Relaxed crystal structures

KB3F9(BF4) (R3), relaxed in r2SCAN:
{"group": "R3", "cell": {"a": 6.99, "c": 17.6}, "sites": [["K", "3a", 0, 0, 0], ["B", "3a", 0, 0, 0.3509], ["B", "9b", 0.329, 0.3335, 0.1547], ["F", "3a", 0, 0, 0.4336], ["F", "9b", 0.1853, 0.453, 0.9936], ["F", "9b", 0.3999, 0.2925, 0.091], ["F", "9b", 0.117, 0.2605, 0.1639], ["F", "9b", 0.4675, 0.4307, 0.2113]]}

KB3F9(BF4) (P1), relaxed in r2SCAN:
{"group": "P1", "cell": {"a": 7.131, "b": 7.51, "c": 6.43, "alpha": 60.08, "beta": 64.5, "gamma": 54.96}, "sites": [["K", "1a", 0, 0, 0], ["B", "1a", 0.8029, 0.651, -0.1126], ["B", "1a", 0.6384, 0.3273, 0.4992], ["B", "1a", 0.383, 0.9349, 0.3714], ["B", "1a", 0.2205, 0.4581, 0.4026], ["F", "1a", 0.6236, 0.5412, 0.3371], ["F", "1a", 0.8832, 0.4355, 0.9114], ["F", "1a", 0.929, 0.7051, 0.9253], ["F", "1a", 0.6001, 0.8113, -0.1743], ["F", "1a", 1.2714, 0.0168, 0.2003], ["F", "1a", 0.773, 0.1596, 0.3963], ["F", "1a", 0.6836, 0.2665, 0.7162], ["F", "1a", 0.5774, -0.0521, 0.3087], ["F", "1a", 1.157, 0.2895, 0.4815], ["F", "1a", 0.2999, 0.8391, 0.6018], ["F", "1a", 0.3432, 0.5006, 0.1682], ["F", "1a", 0.0372, 0.6577, 0.4473], ["F", "1a", 0.3837, 0.3595, 0.5717]]}

NaB4F13 (P1), relaxed in r2SCAN:
{"group": "P1", "cell": {"a": 7.132, "b": 7.602, "c": 6.523, "alpha": 56.41, "beta": 66.25, "gamma": 52.03}, "sites": [["Na", "1a", 0, 0, 0], ["B", "1a", 0.9742, 0.5476, 0.8103], ["B", "1a", 0.8267, 0.2025, 0.4272], ["B", "1a", 0.5581, 0.8266, 0.2935], ["B", "1a", 0.4363, 0.3548, 0.2468], ["F", "1a", 0.8239, 0.4174, 0.2485], ["F", "1a", 1.0477, 0.344, 0.8001], ["F", "1a", 1.1252, 0.5635, 0.8555], ["F", "1a", 0.7579, 0.7351, 0.7568], ["F", "1a", 0.4396, -0.0568, 0.1049], ["F", "1a", 0.9739, 0.0148, 0.3534], ["F", "1a", 0.8658, 0.1367, 0.6542], ["F", "1a", 0.7629, 0.8151, 0.2523], ["F", "1a", 0.3437, 0.2084, 0.3503], ["F", "1a", 0.4824, 0.7154, 0.5185], ["F", "1a", 0.6071, 0.3227, 0.0546], ["F", "1a", 0.2706, 0.5958, 0.2034], ["F", "1a", 0.5734, 0.2597, 0.4595]]}

LiB4F13 (P1), relaxed in r2SCAN:
{"group": "P1", "cell": {"a": 7.19, "b": 5.544, "c": 8.29, "alpha": 57.45, "beta": 107.32, "gamma": 85.99}, "sites": [["Li", "1a", 0.174, 0.174, 0.5], ["B", "1a", -0.0096, -0.0756, -0.157], ["B", "1a", 0.5594, -0.0253, 0.5019], ["B", "1a", 0.2493, 0.8284, 0.3154], ["B", "1a", 0.7136, 0.4919, 0.1534], ["F", "1a", 0.7625, 0.8435, 0.6014], ["F", "1a", 0.995, 0.6612, -0.0027], ["F", "1a", 0.2192, 0.9563, 0.1138], ["F", "1a", 0.6993, 0.343, 0.0726], ["F", "1a", 0.8544, 0.1675, 0.7669], ["F", "1a", 0.4742, 0.7784, 0.4319], ["F", "1a", 1.1282, -0.0581, 0.7619], ["F", "1a", 0.1419, 1.0093, 0.3433], ["F", "1a", 0.4656, -0.0433, 0.6288], ["F", "1a", 0.2229, 0.5472, 0.4161], ["F", "1a", 0.5, 0.2562, 0.3218], ["F", "1a", 0.8669, 0.3804, 0.3359], ["F", "1a", 0.5925, 0.7584, 1.0551]]}

LiB3F10 (P1), relaxed in r2SCAN:
{"group": "P1", "cell": {"a": 4.863, "b": 4.86, "c": 8.545, "alpha": 78.97, "beta": 93.32, "gamma": 59.59}, "sites": [["Li", "1a", 0.19, 0.165, 0.5], ["B", "1a", -0.1191, -0.0151, -0.0042], ["B", "1a", 0.5897, 0.4035, 0.684], ["B", "1a", -0.2101, 0.9247, 0.3169], ["F", "1a", 0.9032, 0.7367, 0.9414], ["F", "1a", 0.683, 1.0385, 0.1285], ["F", "1a", 0.1515, 0.9754, 0.0438], ["F", "1a", 0.6494, 0.3082, -0.1262], ["F", "1a", 0.8721, 0.3685, 0.645], ["F", "1a", 0.522, 0.9447, 0.3685], ["F", "1a", 1.3335, -0.2787, 0.6446], ["F", "1a", -0.1412, 1.1451, 0.356], ["F", "1a", 0.5205, 0.1883, 0.6383], ["F", "1a", 0.0523, 0.6098, 0.3501]]}

LiB4F13 (P1), relaxed in r2SCAN:
{"group": "P1", "cell": {"a": 4.794, "b": 4.788, "c": 10.87, "alpha": 80.01, "beta": 92.97, "gamma": 60.28}, "sites": [["Li", "1a", 0, 0, 0], ["B", "1a", 0.3948, 0.2472, 0.1439], ["B", "1a", 0.7326, 0.8349, 0.3749], ["B", "1a", 0.7811, 0.8595, 0.6236], ["B", "1a", 0.6052, 0.7543, 0.8559], ["F", "1a", 0.6759, 0.2229, 0.1114], ["F", "1a", 0.1344, 0.5612, 0.1157], ["F", "1a", 0.3329, 0.0221, 0.1073], ["F", "1a", 0.457, 0.15, 0.2922], ["F", "1a", 0.7381, 0.5776, 0.3427], ["F", "1a", 1.0028, 0.8492, 0.3826], ["F", "1a", 0.603, 0.8711, 0.4998], ["F", "1a", 0.7679, 0.1458, 0.6151], ["F", "1a", 0.0678, 0.58, 0.6539], ["F", "1a", 0.55, 0.8387, 0.7072], ["F", "1a", 0.3195, 0.7842, 0.8838], ["F", "1a", 0.866, 0.4404, 0.8914], ["F", "1a", 0.6644, 0.9848, 0.8888]]}
